Relaxed structures: Si0.5625Ge0.34375Sn0.09375/Si0.5625Ge0.4375 on Si0.5625Ge0.4375(001)

Each layer is strained to the substrate's lattice, and an alloy is one quasirandom cell.

Bulk Si0.5625Ge0.34375Sn0.09375, strained in its (001) plane (11 Ge, 18 Si and 3 Sn atoms), relaxed in r2SCAN+rVV10:
32
Lattice="7.8164 0 0 0 7.8164 0 0 0 11.327" pbc="T T T"
Si 0.019 3.937 0.692
Sn 3.891 3.928 0.692
Si 3.945 7.791 0.677
Si 7.785 7.791 0.686
Ge 1.936 7.801 2.031
Si 5.885 0.009 2.062
Si 1.818 3.925 2.153
Ge 5.999 3.895 2.175
Si 5.919 1.902 3.476
Ge 1.888 1.952 3.477
Ge 1.887 5.866 3.534
Ge 5.915 5.917 3.531
Ge 3.934 1.945 4.764
Si 3.903 5.869 4.792
Ge 7.783 1.903 4.996
Si 7.807 5.908 5.018
Sn 3.94 3.926 6.38
Ge 7.784 3.933 6.401
Sn 3.905 7.797 6.409
Si 7.815 7.79 6.419
Ge 1.872 3.918 7.915
Si 5.95 3.921 7.919
Si 1.82 7.808 7.87
Si 5.995 7.805 7.872
Si 1.902 1.908 9.22
Si 5.922 1.937 9.198
Si 5.917 5.882 9.245
Si 1.908 5.913 9.268
Ge 3.918 1.835 10.51
Si 3.922 5.979 10.521
Ge -0.001 1.952 10.665
Si 7.811 5.868 10.664

A superlattice of the two layers (37 Ge, 55 Si and 4 Sn atoms), relaxed in r2SCAN:
96
Lattice="7.8164 0 0 0 7.8164 0 0 0 33.5313" pbc="T T T"
Si 3.937 0.019 0.725
Si 0.015 3.917 0.658
Sn 3.896 3.894 0.739
Si 7.792 7.814 0.665
Ge 1.922 0.002 2.056
Si 5.899 0.02 2.071
Si 1.798 3.92 2.156
Ge 6.02 3.898 2.19
Si 5.932 1.906 3.496
Ge 1.874 1.963 3.507
Ge 1.879 5.866 3.54
Ge 5.923 5.925 3.541
Ge 3.937 1.95 4.777
Si 3.902 5.872 4.798
Ge 7.779 1.904 5.031
Si 7.807 5.912 5.037
Sn 3.942 3.931 6.398
Ge 7.782 3.94 6.423
Sn 3.903 7.798 6.426
Si 7.814 7.788 6.444
Ge 1.87 3.921 7.937
Si 5.953 3.926 7.943
Si 1.815 7.808 7.896
Si 5.997 7.804 7.896
Si 1.892 1.909 9.245
Si 5.93 1.94 9.222
Si 1.898 5.914 9.297
Si 5.924 5.883 9.273
Ge 3.917 1.836 10.518
Si 3.921 5.981 10.529
Ge 7.813 1.956 10.714
Si 7.809 5.868 10.714
Sn 3.886 3.93 12.019
Si 3.947 7.791 12.006
Si 0.017 3.939 12.09
Si 7.782 7.792 12.07
Si 5.853 0.009 13.425
Ge 1.967 7.797 13.384
Si 1.85 3.929 13.525
Ge 5.96 3.895 13.543
Ge 1.938 1.942 14.831
Si 5.872 1.899 14.843
Ge 1.938 5.877 14.903
Ge 5.87 5.919 14.9
Ge 3.928 1.922 16.242
Ge 7.79 1.887 16.264
Si 3.908 5.889 16.274
Si 7.809 5.917 16.3
Ge 0.008 3.922 17.632
Ge 3.897 3.929 17.648
Si 3.908 7.792 17.657
Si 7.812 7.793 17.696
Si 1.948 3.926 19.032
Si 1.958 7.79 19.003
Si 5.854 7.81 19.022
Ge 5.867 3.904 19.087
Ge 1.956 1.94 20.389
Si 5.859 1.902 20.423
Si 1.933 5.869 20.373
Si 5.881 5.904 20.406
Si 0.003 5.899 21.743
Si 3.923 1.914 21.774
Si 7.8 1.913 21.768
Ge 3.903 5.895 21.758
Ge 3.918 3.878 23.137
Ge 7.807 3.912 23.103
Si 0.022 7.808 23.132
Si 3.887 0.02 23.164
Ge 5.871 0.003 24.528
Si 1.946 7.798 24.5
Ge 1.948 3.923 24.551
Ge 5.87 3.901 24.583
Ge 1.925 1.907 25.927
Si 1.956 5.903 25.895
Si 5.861 5.874 25.925
Si 5.89 1.938 25.956
Ge 3.926 1.913 27.335
Si 7.8 1.923 27.322
Ge 0.005 5.892 27.288
Ge 3.905 5.904 27.301
Si 7.81 0.019 28.688
Ge 0.027 3.886 28.7
Ge 3.881 3.917 28.722
Si 3.918 7.807 28.756
Si 1.925 7.797 30.036
Si 5.896 0 30.071
Si 1.95 3.925 30.124
Ge 5.867 3.905 30.134
Si 1.911 5.895 31.432
Ge 1.942 1.919 31.458
Si 5.881 1.905 31.476
Si 5.908 5.907 31.451
Si 3.935 1.836 32.795
Si 0.001 5.876 32.839
Ge 3.91 5.983 32.763
Si 7.797 1.945 32.862
